Relaxed structures from a DFT study of an O vacancy near the interface of amorphous HfO2 on amorphous InGaZn4O7

They can include metastable forms and reference structures, such as a clean host or a free molecule. Learned potentials proposed many of the starting structures, and made any amorphous part.

A reaction's end (Ga11H2Hf40In11O156Zn44), relaxed in r2SCAN:
264
Lattice="11 0 0 0 11 0 0 0 26.5684" pbc="T T T"
O 4.405 8.608 0.146
O 10.956 7.105 0.551
O 2.963 6.468 0.664
In 1.457 2.502 0.856
O 6.787 8.957 0.908
O 9.72 9.484 0.866
Zn 7.343 7.092 1.101
Zn 0.158 10.771 1.051
O 6.174 5.535 1.316
Zn 5.897 1.783 1.435
Zn 2.863 8.355 1.445
O 1.292 4.469 1.476
O 1.87 9.956 1.464
O 5.171 10.965 1.529
In 7.994 10.503 1.581
O 10.848 1.556 2.032
Zn 4.425 6.001 1.974
Zn 3.326 0.045 2.158
Zn 10.157 7.908 2.171
O 7.79 1.43 2.31
O 2.609 1.838 2.487
Zn 5.543 9.122 2.484
O 5.386 3.229 2.59
O 8.891 4.112 2.677
Zn 6.915 4.352 2.696
Ga 9.289 2.347 2.778
O 8.415 7.241 2.779
O 4.241 7.793 2.877
Zn 1.459 5.17 3.219
O 3.441 5.411 3.613
O 7.038 9.944 3.579
Zn 0.97 1.818 3.732
In 3.715 3.201 3.738
O 0.098 6.496 3.651
O 10.239 9.163 3.904
O 3.961 10.578 4.026
In 9.032 5.697 4.121
Zn 5.77 0.213 4.38
O 1.698 3.516 4.432
Zn 8.194 8.67 4.445
O 9.933 1.861 4.52
O 7.08 4.862 4.626
Ga 3.611 7.042 4.595
O 2.174 8.341 4.559
Zn 10.106 10.922 4.727
Ga 0.386 7.947 4.762
O 5.005 2.041 5.033
O 1.225 0.272 5.119
Ga 2.708 10.017 5.177
Zn 6.343 3.342 5.458
O 8.262 7.186 5.668
O 5.033 7.359 5.717
Zn 1.026 4.676 5.904
O 10.028 4.95 5.865
Zn 9.531 3.057 6.103
Zn 6.519 6.126 6.099
O 8.883 10.369 6.127
O 2.349 6.079 6.269
O 5.991 10.831 6.39
O 0.072 7.931 6.568
Ga 1.121 1.323 6.674
O 7.741 2.394 6.736
Zn 5.35 8.97 6.731
Zn 4.629 1.275 6.757
O 0.43 2.986 6.907
O 5.328 4.484 6.868
O 3.267 9.464 6.885
Ga 7.675 0.477 6.953
In 9.455 6.57 7.325
O 2.805 1.1 7.397
Zn 10.203 9.552 7.398
Zn 3.692 5.293 7.46
Zn 1.937 7.639 7.57
O 0.019 0.316 7.764
O 7.623 5.494 7.939
O 6.346 8.316 8.32
In 6.552 3.607 8.388
O 5.17 1.988 8.499
Ga 2.636 10.431 8.463
Zn 0.63 3.907 8.677
O 10.714 5.611 8.726
O 7.685 0.248 8.778
O 3.447 6.894 8.841
O 9.401 8.389 8.78
O 1.388 9.1 8.833
O 2.596 4.126 8.863
Zn 3.266 2.323 9.198
Zn 4.639 8.325 9.406
Ga 0.202 0.916 9.507
Zn 5.755 0.51 9.572
In 6.761 6.381 9.601
O 4.197 10.227 9.551
O 2.021 0.737 9.836
O 10.737 2.626 9.8
In 7.686 9.303 9.788
O 5.298 4.88 10.02
O 7.283 3.097 10.35
In 3.245 5.479 10.421
In 10.927 8.986 10.392
Zn 8.224 1.345 10.509
Ga 10.307 5.944 10.471
O 10.064 10.94 10.556
O 6.061 7.924 10.807
O 8.441 6.036 10.876
O 3.999 2.075 11.063
O 0.559 7.149 11.098
O 6.835 10.966 11.129
Zn 5.535 3.349 11.333
O 8.886 8.823 11.502
In 3.372 10.954 11.492
Zn 10.874 2.689 11.744
Zn 8.5 4.131 11.659
O 10.5 4.605 11.718
O 1.61 9.8 11.919
O 2.288 4.555 12.093
O 3.709 6.737 12.121
O 9.037 2.096 12.18
Zn 2.147 7.974 12.205
Zn 2.691 2.671 12.364
Zn 9.197 10.579 12.352
Zn 8.311 7.283 12.53
Ga 5.182 7.787 12.484
O 4.502 9.467 12.457
Zn 6.171 10.591 12.903
O 1.033 1.76 12.956
Zn 0.595 5.475 13.087
O 5.167 3.912 13.2
O 4.556 0.769 13.386
O 6.535 6.952 13.402
H 8.244 0.319 13.528
O 8.241 4.225 13.629
Zn 3.5 5.117 13.58
Zn 1.038 10.756 13.675
O 1.449 7.124 13.794
Ga 8.414 2.354 13.944
O 9.558 6.683 13.893
O 10.255 9.876 13.865
Zn 6.499 5.037 14.014
H 6.834 2.046 14.211
Zn 10.795 8.082 14.335
O 6.928 9.523 14.347
O 2.933 2.901 14.364
O -0.001 4.363 14.648
Zn 4.155 10.192 14.667
Hf 4.782 2.3 14.764
O 4.49 8.145 14.796
O 2.268 9.676 14.873
Hf 0.969 2.602 14.996
O 9.671 1.895 15.239
Hf 9.292 5.263 15.337
Hf 8.689 10.259 15.263
O 3.084 5.663 15.404
O 1.047 0.742 15.535
Hf 2.591 7.653 15.481
Hf 6.441 7.814 15.539
O 7.248 5.908 15.646
O 8.452 8.348 16.042
O 4.799 0.748 16.083
O 5.107 3.824 16.065
O 0.651 7.986 16.184
O 8.196 3.815 16.303
O 7.616 0.564 16.386
O 10.192 10.041 16.584
O 1.817 3.252 16.752
Hf 1.296 10.24 16.856
O 5.908 9.114 17.035
Hf 3.361 4.605 17.149
O 9.812 6.064 17.145
O 5.346 6.582 17.052
Hf 8.781 2.097 17.24
O 2.895 8.783 17.232
Hf 6.614 4.751 17.412
Hf 10.028 8.079 17.417
Hf 5.915 0.085 17.657
O 1.943 0.668 18.063
O 10.29 3.538 18.096
Hf 4.469 7.952 18.221
O 10.206 1.05 18.296
O 2.934 6.226 18.269
O 7.277 2.897 18.359
Hf 0.938 2.289 18.515
O 4.887 4.273 18.515
O 0.26 9.407 18.651
O 7.692 5.851 18.784
O 7.578 0.341 18.907
O 8.708 8.678 18.889
O 4.773 9.914 18.956
O 5.133 1.497 19.213
O 2.348 3.796 19.171
Hf 9.588 5.126 19.194
O 0.326 6.86 19.375
Hf 9.409 10.597 19.548
O 5.641 7.427 19.843
Hf 4.213 3.222 20.096
Hf 1.866 5.667 20.08
Hf 7.237 2.002 20.31
Hf 7.671 7.674 20.29
O 8.67 3.655 20.405
Hf 1.075 8.745 20.352
O 0.673 1.99 20.524
O 2.415 10.29 20.548
O 2.798 7.565 20.575
Hf 4.375 10.971 20.554
O 10.979 4.663 20.733
O 9.014 1.122 20.823
O 9.017 6.414 20.944
O 5.919 3.413 21.113
O 10.91 10.336 21.054
O 3.351 1.657 21.19
O 3.585 4.983 21.184
O 8.384 9.512 21.27
O 6.208 0.492 21.394
Hf 10.049 2.733 21.559
Hf 4.703 7.388 21.678
Hf 1.604 0.684 21.843
O 4.718 9.449 21.899
O 10.978 7.996 22.069
O 6.725 7.988 22.159
O 1.428 5.953 22.31
Hf 10.247 5.886 22.47
O 5.756 5.881 22.64
O 7.861 2.516 22.67
Hf 6.606 10.039 22.717
Hf 9.894 9.862 22.835
O 10.858 1.144 22.939
O 1.762 3.273 22.978
Hf 6.568 4.064 22.976
O 1.688 9.723 23.02
Hf 2.987 4.694 23.145
O 10.32 3.932 23.197
O 8.29 5.478 23.437
O 3.575 7.274 23.365
Hf 1.547 7.717 23.474
O 4.646 3.481 23.637
O 8.296 10.878 23.559
O 2.361 1.001 23.797
O 8.844 8.26 23.781
Hf 7.12 7.069 24.092
O 5.737 0.582 24.216
Hf 0.564 2.459 24.484
O 10.969 6.708 24.478
O 6.056 8.876 24.506
Hf 7.771 1.502 24.652
O 10.803 9.653 24.724
Hf 4.071 1.885 24.854
Zn 9.159 4.131 24.895
O 2.475 5.668 24.87
O 7.202 3.573 24.975
Hf 1.857 10.425 25.019
O 9.561 2.085 25.099
O 5.609 6.104 25.254
O 2.159 8.402 25.299
Hf 3.923 7.155 25.48
O 2.413 2.896 25.61
Hf 9.858 8.09 25.638
O 0 4.094 25.739
O 3.682 0.021 25.764
O 8.196 6.991 25.909
O 0.819 0.871 26.057
Hf 5.571 10.174 26.058
O 7.294 0.375 26.312
Zn 5.92 4.391 26.263
O 5.132 2.589 26.377
Hf 1.102 5.634 26.406

A reaction's end (Ga11H2Hf40In11O156Zn44), relaxed in HSE06:
264
Lattice="11 0 0 0 11 0 0 0 26.5684" pbc="T T T"
O 4.407 8.635 0.113
O 2.961 6.504 0.641
O 10.956 7.129 0.55
In 1.459 2.547 0.833
O 6.791 8.986 0.893
O 9.726 9.513 0.876
Zn 0.169 10.806 1.037
Zn 7.346 7.12 1.097
O 6.175 5.564 1.307
Zn 5.916 1.817 1.397
Zn 2.862 8.399 1.38
O 5.178 0.005 1.477
O 1.315 4.506 1.463
O 1.867 9.988 1.504
In 7.997 10.53 1.546
Zn 4.423 6.046 1.941
O 10.87 1.606 2.007
Zn 3.336 0.108 2.114
Zn 10.185 7.939 2.178
O 7.822 1.452 2.27
O 2.628 1.898 2.453
Zn 5.547 9.208 2.463
O 5.402 3.249 2.572
Ga 9.307 2.376 2.75
O 8.895 4.136 2.693
Zn 6.916 4.389 2.694
O 8.442 7.262 2.783
O 4.259 7.851 2.832
Zn 1.5 5.21 3.206
O 3.479 5.477 3.625
O 7.072 9.981 3.556
Zn 0.997 1.869 3.702
In 3.74 3.241 3.712
O 0.13 6.522 3.663
O 10.291 9.179 3.92
O 4.022 10.598 3.951
In 9.04 5.722 4.118
Zn 5.808 0.257 4.381
O 1.736 3.555 4.415
Zn 8.219 8.674 4.397
O 9.965 1.885 4.483
Ga 3.711 7.142 4.524
O 7.079 4.914 4.613
O 2.228 8.363 4.664
Zn 10.156 10.951 4.704
Ga 0.429 7.958 4.776
O 5.01 2.105 5.022
O 1.305 0.337 5.089
Ga 2.781 10.083 5.133
Zn 6.353 3.4 5.49
O 8.261 7.219 5.679
O 5.065 7.454 5.715
Zn 1.016 4.66 5.903
O 10.018 4.976 5.854
Zn 9.554 3.078 6.066
Zn 6.512 6.178 6.077
O 8.934 10.452 6.118
O 2.315 6.013 6.356
O 6.077 10.918 6.374
O 0.047 7.911 6.565
Zn 4.659 1.319 6.741
Ga 1.177 1.359 6.654
O 7.772 2.483 6.713
Zn 5.419 9.052 6.779
O 3.468 9.73 6.818
Ga 7.739 0.586 6.923
O 0.419 2.985 6.908
O 5.374 4.566 6.888
In 9.443 6.565 7.322
Zn 10.197 9.554 7.341
O 2.841 1.244 7.431
Zn 3.694 5.259 7.511
Zn 1.916 7.488 7.575
O 0.164 0.247 7.721
O 7.617 5.593 8.049
In 6.57 3.722 8.438
O 6.39 8.437 8.434
Ga 2.712 10.501 8.403
O 5.244 2.077 8.458
O 7.822 0.37 8.734
Zn 0.621 3.898 8.704
O 10.684 5.608 8.74
O 1.606 9.037 8.695
O 9.493 8.402 8.813
O 2.583 4.136 8.905
O 3.479 6.86 8.887
Zn 3.288 2.348 9.214
Zn 5.708 0.565 9.504
Ga 0.223 0.882 9.458
Zn 4.604 8.349 9.468
O 4.207 10.256 9.554
In 6.72 6.491 9.691
In 7.839 9.459 9.694
O 2.027 0.692 9.829
O 10.711 2.565 9.771
O 5.317 4.888 10.046
In 0.242 8.962 10.213
O 7.34 3.224 10.422
O 10.181 10.703 10.392
Zn 8.16 1.453 10.474
In 3.284 5.463 10.468
Ga 10.232 5.971 10.462
O 8.414 6.171 10.933
O 5.824 7.854 10.921
O 6.773 0.108 10.996
O 4.034 2.068 11.03
O 0.457 7.167 11.121
Zn 5.519 3.333 11.337
In 3.409 10.924 11.496
Zn 10.774 2.676 11.721
Zn 8.423 4.275 11.736
O 10.411 4.591 11.68
O 8.38 9.083 11.698
O 1.661 9.728 11.86
O 2.267 4.492 12.054
O 9.146 1.642 12.167
O 3.599 6.723 12.21
Zn 9.491 10.68 12.245
Zn 2.037 7.91 12.281
Zn 2.645 2.565 12.415
Zn 6.68 10.029 12.549
Zn 8.233 7.367 12.598
O 4.713 9.624 12.598
Ga 5.035 7.776 12.67
O 0.901 1.834 13.013
Zn 0.579 5.396 13.062
H 5.553 1.144 13.171
O 5.164 3.799 13.24
O 3.522 0.863 13.417
O 6.476 6.891 13.44
H 6.25 1.324 13.499
O 8.215 4.028 13.637
Zn 3.384 5.032 13.64
Zn 1.159 10.829 13.693
O 1.346 7.057 13.834
O 9.457 6.7 13.937
O 10.218 9.951 13.866
Ga 8.365 2.071 13.973
Zn 6.5 4.953 14.029
O 7.068 9.484 14.338
O 2.806 3.146 14.442
Zn 10.732 8.093 14.361
Zn 4.124 10.195 14.547
Hf 4.562 2.286 14.705
O 10.984 4.418 14.652
O 4.495 8.082 14.721
O 2.236 9.58 14.832
Hf 0.845 2.595 15.035
Hf 9.26 5.222 15.348
Hf 8.694 10.253 15.335
O 9.803 2.013 15.394
O 1.161 0.724 15.541
O 3.082 5.68 15.46
Hf 2.554 7.636 15.48
Hf 6.459 7.778 15.542
O 7.217 5.862 15.645
O 4.846 0.659 15.907
O 5.005 3.71 16.077
O 8.445 8.344 16.118
O 0.635 7.945 16.2
O 8.152 3.825 16.351
O 7.655 0.534 16.489
O 10.234 10.004 16.578
O 1.723 3.239 16.807
Hf 1.309 10.22 16.856
O 5.877 9.115 16.994
Hf 3.294 4.555 17.148
O 5.374 6.588 17.053
O 9.787 6.034 17.157
O 2.894 8.755 17.209
Hf 8.8 2.131 17.264
Hf 6.573 4.731 17.43
Hf 10.05 8.041 17.457
Hf 5.896 0.081 17.625
O 1.923 0.647 18.086
O 10.25 3.515 18.157
Hf 4.471 7.947 18.202
O 10.176 1.02 18.324
O 2.926 6.202 18.282
O 7.244 2.866 18.378
Hf 0.908 2.259 18.537
O 4.842 4.261 18.506
O 0.264 9.391 18.656
O 7.65 5.824 18.793
O 8.714 8.661 18.914
O 4.749 9.911 18.922
O 7.497 0.275 18.975
O 5.082 1.487 19.182
O 2.318 3.781 19.188
Hf 9.542 5.113 19.214
O 0.304 6.861 19.369
Hf 9.36 10.59 19.565
O 5.626 7.441 19.839
Hf 4.182 3.215 20.093
Hf 1.854 5.671 20.065
Hf 7.201 1.984 20.308
Hf 7.652 7.677 20.297
O 8.63 3.655 20.429
Hf 1.054 8.747 20.361
O 0.637 1.993 20.548
Hf 4.348 10.965 20.525
O 2.771 7.561 20.579
O 2.394 10.283 20.557
O 10.943 4.673 20.747
O 8.979 1.124 20.827
O 8.996 6.415 20.938
O 5.888 3.4 21.11
O 10.878 10.33 21.057
O 3.323 1.644 21.17
O 3.557 4.978 21.179
O 8.352 9.513 21.286
O 6.15 0.507 21.404
Hf 10.008 2.729 21.57
Hf 4.684 7.394 21.668
Hf 1.579 0.684 21.836
O 4.71 9.446 21.875
O 10.956 7.991 22.078
O 6.706 7.987 22.159
O 1.411 5.96 22.312
Hf 10.238 5.882 22.452
O 5.733 5.886 22.634
O 7.843 2.517 22.674
Hf 6.586 10.044 22.703
Hf 9.875 9.862 22.843
O 10.844 1.147 22.948
O 1.748 3.287 22.985
Hf 6.551 4.073 22.956
O 1.653 9.727 23.012
Hf 2.97 4.704 23.137
O 10.303 3.935 23.202
O 8.276 5.492 23.422
O 3.556 7.293 23.354
Hf 1.525 7.719 23.474
O 4.63 3.496 23.626
O 8.276 10.882 23.553
O 2.355 1.009 23.776
O 8.832 8.275 23.792
Hf 7.116 7.079 24.086
O 5.729 0.595 24.22
Hf 0.549 2.474 24.478
O 10.962 6.718 24.49
O 6.046 8.889 24.486
Hf 7.764 1.518 24.631
O 10.792 9.659 24.727
Hf 4.058 1.9 24.84
Zn 9.147 4.141 24.891
O 2.469 5.697 24.86
O 7.188 3.589 24.955
Hf 1.845 10.445 24.991
O 9.546 2.107 25.1
O 5.6 6.13 25.245
O 2.153 8.426 25.288
Hf 3.92 7.183 25.452
O 2.405 2.91 25.594
Hf 9.851 8.101 25.641
O 3.668 0.037 25.741
O 0.001 4.107 25.747
O 8.196 6.997 25.905
O 0.822 0.89 26.041
Hf 5.57 10.201 26.033
Zn 5.913 4.416 26.244
O 7.293 0.395 26.293
O 5.118 2.617 26.355
Hf 1.096 5.66 26.389

A reaction's end (Ga11H2Hf40In11O156Zn44), relaxed in HSE06:
264
Lattice="11 0 0 0 11 0 0 0 26.5684" pbc="T T T"
O 4.417 8.636 0.089
O 2.971 6.495 0.614
O 10.963 7.131 0.552
In 1.463 2.546 0.843
O 6.796 8.985 0.879
O 9.722 9.512 0.879
Zn 0.156 10.815 1.03
Zn 7.345 7.111 1.092
O 6.167 5.556 1.302
Zn 2.862 8.4 1.348
Zn 5.892 1.814 1.417
O 1.875 9.999 1.426
O 1.312 4.51 1.457
O 5.162 10.997 1.488
In 7.992 10.529 1.552
Zn 4.405 6.017 1.931
O 10.855 1.608 2.009
Zn 3.32 0.092 2.145
Zn 10.168 7.927 2.187
O 7.804 1.45 2.271
Zn 5.553 9.187 2.444
O 2.607 1.886 2.473
O 5.361 3.251 2.578
O 8.869 4.129 2.693
Zn 6.889 4.376 2.701
Ga 9.289 2.371 2.76
O 8.421 7.252 2.779
O 4.247 7.846 2.792
Zn 1.461 5.195 3.217
O 3.443 5.475 3.615
O 7.045 9.971 3.557
Zn 0.97 1.861 3.718
In 3.712 3.235 3.739
O 0.093 6.506 3.673
O 10.267 9.168 3.924
O 3.961 10.581 3.994
In 9.009 5.71 4.127
Zn 5.756 0.223 4.391
O 1.707 3.551 4.433
Zn 8.2 8.676 4.417
O 9.941 1.876 4.493
Ga 3.686 7.153 4.477
O 7.048 4.884 4.623
O 2.192 8.348 4.607
Zn 10.126 10.938 4.726
Ga 0.4 7.941 4.79
O 4.977 2.088 5.044
O 1.258 0.318 5.105
Ga 2.721 10.049 5.176
Zn 6.327 3.376 5.508
O 8.236 7.196 5.67
O 5.031 7.417 5.675
Zn 0.975 4.658 5.934
O 9.979 4.948 5.859
Zn 9.52 3.05 6.096
Zn 6.485 6.152 6.085
O 8.884 10.423 6.114
O 2.228 6.024 6.429
O 5.989 10.867 6.372
O 0.02 7.931 6.576
Ga 1.153 1.346 6.669
O 7.73 2.422 6.74
Zn 4.634 1.308 6.777
Zn 5.324 9 6.767
Ga 7.662 0.509 6.939
O 0.402 2.975 6.942
O 5.332 4.525 6.914
O 3.318 9.588 6.878
In 9.421 6.564 7.32
O 2.815 1.166 7.434
Zn 10.155 9.562 7.382
Zn 3.656 5.276 7.494
O 0.092 0.282 7.736
Zn 1.842 7.53 7.675
O 7.612 5.514 8.001
In 6.557 3.65 8.441
O 6.311 8.333 8.353
O 5.215 2.016 8.524
Ga 2.622 10.443 8.465
O 7.669 0.247 8.741
Zn 0.613 3.905 8.734
O 10.67 5.605 8.726
O 9.38 8.4 8.778
O 1.421 9.067 8.845
O 2.577 4.124 8.938
O 3.478 6.874 8.882
Zn 3.283 2.331 9.229
Ga 0.202 0.94 9.459
Zn 4.606 8.342 9.474
Zn 5.737 0.483 9.57
In 6.71 6.453 9.609
O 4.157 10.24 9.597
O 1.996 0.741 9.838
O 10.644 2.609 9.821
In 7.701 9.325 9.804
O 5.354 4.869 10.06
O 7.354 3.098 10.426
In 10.923 8.996 10.361
O 10.053 10.95 10.447
Zn 8.22 1.321 10.485
In 3.304 5.479 10.463
Ga 10.251 5.959 10.457
O 8.405 6.145 10.872
O 6.065 7.994 10.851
O 3.985 2.083 11.08
O 0.494 7.144 11.08
O 6.886 10.929 11.068
Zn 5.53 3.275 11.355
O 8.94 8.897 11.51
In 3.288 10.961 11.517
Zn 8.391 4.297 11.626
O 10.405 4.585 11.695
Zn 10.618 2.639 11.776
O 1.531 9.787 11.913
O 3.702 6.919 12.006
O 2.306 4.595 12.097
Zn 2.059 7.951 12.154
Zn 9.374 10.648 12.319
Zn 2.597 2.631 12.408
O 8.936 1.616 12.459
Ga 5.151 7.92 12.543
Zn 8.291 7.413 12.555
O 4.644 9.692 12.575
Zn 6.301 10.743 12.912
O 0.856 1.895 13.001
Zn 0.576 5.46 13.05
H 5.804 1.295 13.19
O 5.173 3.897 13.204
O 6.516 7.006 13.403
O 3.379 0.836 13.478
O 8.246 4.24 13.559
Zn 3.439 4.995 13.668
Zn 1.152 10.9 13.717
O 1.436 7.118 13.774
O 9.539 6.781 13.91
O 10.217 10.011 13.925
Zn 6.485 5.061 13.967
Ga 8.393 2.454 14.083
O 7.176 9.588 14.235
Zn 10.836 8.158 14.329
O 2.848 3.139 14.417
Hf 4.669 2.221 14.606
Zn 4.035 10.217 14.57
H 6.96 2.131 14.654
O 10.958 4.441 14.662
O 4.513 8.181 14.739
O 2.16 9.631 14.915
Hf 0.901 2.654 15.012
O 9.73 1.967 15.292
Hf 9.293 5.372 15.36
O 3.127 5.709 15.437
Hf 8.764 10.155 15.411
Hf 2.58 7.657 15.46
Hf 6.466 7.825 15.508
O 1.097 0.805 15.608
O 7.228 5.9 15.598
O 4.868 0.665 15.896
O 5.031 3.71 16.03
O 8.475 8.299 16.133
O 0.667 7.824 16.191
O 8.236 3.863 16.291
O 7.706 0.519 16.443
O 10.323 9.932 16.619
O 1.739 3.297 16.795
Hf 1.369 10.276 16.897
O 5.4 6.625 17.005
O 5.934 9.148 16.98
Hf 3.342 4.558 17.102
Hf 8.827 2.14 17.235
O 9.808 6.031 17.21
O 2.923 8.78 17.21
Hf 6.588 4.727 17.361
Hf 10.186 8.011 17.537
Hf 5.934 0.104 17.602
O 2.01 0.708 18.103
O 10.259 3.502 18.135
Hf 4.504 7.965 18.182
O 10.22 1.015 18.272
O 7.27 2.875 18.312
O 2.973 6.213 18.262
Hf 0.94 2.293 18.524
O 4.876 4.273 18.474
O 0.36 9.431 18.681
O 7.636 5.802 18.756
O 7.543 0.3 18.938
O 8.774 8.684 18.912
O 4.779 9.941 18.899
O 5.133 1.513 19.177
O 2.34 3.802 19.177
Hf 9.507 5.089 19.202
O 0.348 6.933 19.332
Hf 9.403 10.613 19.554
O 5.657 7.474 19.824
Hf 1.882 5.701 20.026
Hf 4.207 3.242 20.07
Hf 7.211 1.993 20.277
Hf 7.678 7.72 20.288
O 8.629 3.647 20.405
Hf 1.102 8.778 20.396
O 0.647 2.013 20.534
Hf 4.378 10.991 20.51
O 2.809 7.579 20.564
O 2.428 10.315 20.573
O 10.946 4.704 20.712
O 8.995 1.139 20.804
O 9.005 6.426 20.901
O 5.912 3.417 21.091
O 10.9 10.355 21.062
O 3.35 1.674 21.152
O 3.573 4.998 21.156
O 8.374 9.533 21.275
O 6.183 0.523 21.387
Hf 10.016 2.737 21.568
Hf 4.709 7.414 21.657
Hf 1.603 0.722 21.835
O 4.738 9.467 21.858
O 10.964 8 22.077
O 6.732 8.003 22.15
O 1.424 5.974 22.287
Hf 10.251 5.899 22.425
O 5.748 5.9 22.62
O 7.868 2.538 22.666
Hf 6.608 10.063 22.699
O 10.856 1.173 22.937
Hf 6.565 4.086 22.943
Hf 9.9 9.877 22.85
O 1.765 3.286 22.973
O 1.649 9.731 23.011
Hf 2.979 4.713 23.112
O 10.321 3.957 23.181
O 3.573 7.314 23.339
O 8.291 5.51 23.396
Hf 1.536 7.718 23.479
O 8.299 10.904 23.543
O 4.641 3.509 23.614
O 2.365 1.014 23.777
O 8.844 8.295 23.793
Hf 7.133 7.092 24.079
O 5.747 0.608 24.203
Hf 0.562 2.486 24.479
O 10.968 6.729 24.485
O 6.064 8.904 24.474
Hf 7.773 1.529 24.632
O 10.8 9.677 24.74
Hf 4.069 1.913 24.836
O 2.467 5.712 24.827
O 7.203 3.604 24.941
Zn 9.161 4.158 24.87
Hf 1.856 10.451 25.003
O 9.558 2.122 25.088
O 5.617 6.135 25.231
O 2.162 8.429 25.286
Hf 3.935 7.182 25.435
O 2.418 2.918 25.6
Hf 9.858 8.11 25.646
O 3.687 0.047 25.726
O 0.01 4.12 25.729
O 8.205 6.999 25.898
O 0.827 0.907 26.036
Hf 5.58 10.207 26.027
Zn 5.931 4.418 26.236
O 7.303 0.395 26.287
O 5.142 2.615 26.347
Hf 1.104 5.667 26.381
